Relaxed structures: Fm-3m KF(100) on Fd-3m Si(100)

1 cell of KF(100) on 1 of Si(100), with [01-1] along [011]; the film is strained by +2.9% and +2.9% in the plane and −0.9% along its normal. The learned potential PET-MAD placed the film on the substrate, for up to three pairs of terminations. DFT then relaxed up to 6 Å on each side of the interface, with the rest of the substrate held and the rest of the film rigid, and the same atoms of each slab alone.

The interface (7 F, 2 H, 7 K and 17 Si atoms), relaxed in r2SCAN+rVV10:
33
Lattice="3.8403 0 0 0 3.8403 0 0 0 53.76" pbc="T T F"
H 1.923 1.659 6.639
H 1.915 3.691 7.789
Si 1.92 2.223 8.013
Si 3.839 1.895 9.304
Si 0 3.818 10.661
Si 1.92 0.002 12.017
Si 1.92 1.92 13.371
Si 0 1.92 14.729
Si 0 0 16.087
Si 1.92 0 17.445
Si 1.92 1.92 18.802
Si 0 1.92 20.16
Si 0 0 21.518
Si 1.92 0 22.875
Si 1.92 1.92 24.233
Si 3.84 1.919 25.592
Si 3.828 3.838 26.957
Si 1.887 3.837 28.34
Si 2.725 1.916 29.447
F 2.042 1.915 31.443
K 0.319 3.835 31.483
K 2.153 1.906 34.094
F 0.225 3.826 34.107
F 2.154 1.91 36.712
K 0.234 3.83 36.712
K 2.154 1.91 39.328
F 0.234 3.83 39.328
F 2.154 1.91 41.944
K 0.234 3.83 41.944
K 2.163 1.917 44.564
F 0.232 3.832 44.577
F 2.154 1.908 47.163
K 0.234 3.83 47.183

The strained slab of Fm-3m KF(100) alone (7 F and 7 K atoms), relaxed in r2SCAN+rVV10:
14
Lattice="3.8403 0 0 0 3.8403 0 0 0 28.8" pbc="T T F"
K 0.24 3.819 6.546
F 2.16 1.899 6.564
K 2.16 1.899 9.168
F 0.239 3.82 9.158
F 2.16 1.899 11.784
K 0.24 3.819 11.784
K 2.16 1.899 14.399
F 0.24 3.819 14.399
F 2.16 1.899 17.015
K 0.24 3.819 17.015
K 2.17 1.907 19.636
F 0.238 3.822 19.648
F 2.16 1.897 22.234
K 0.24 3.819 22.254
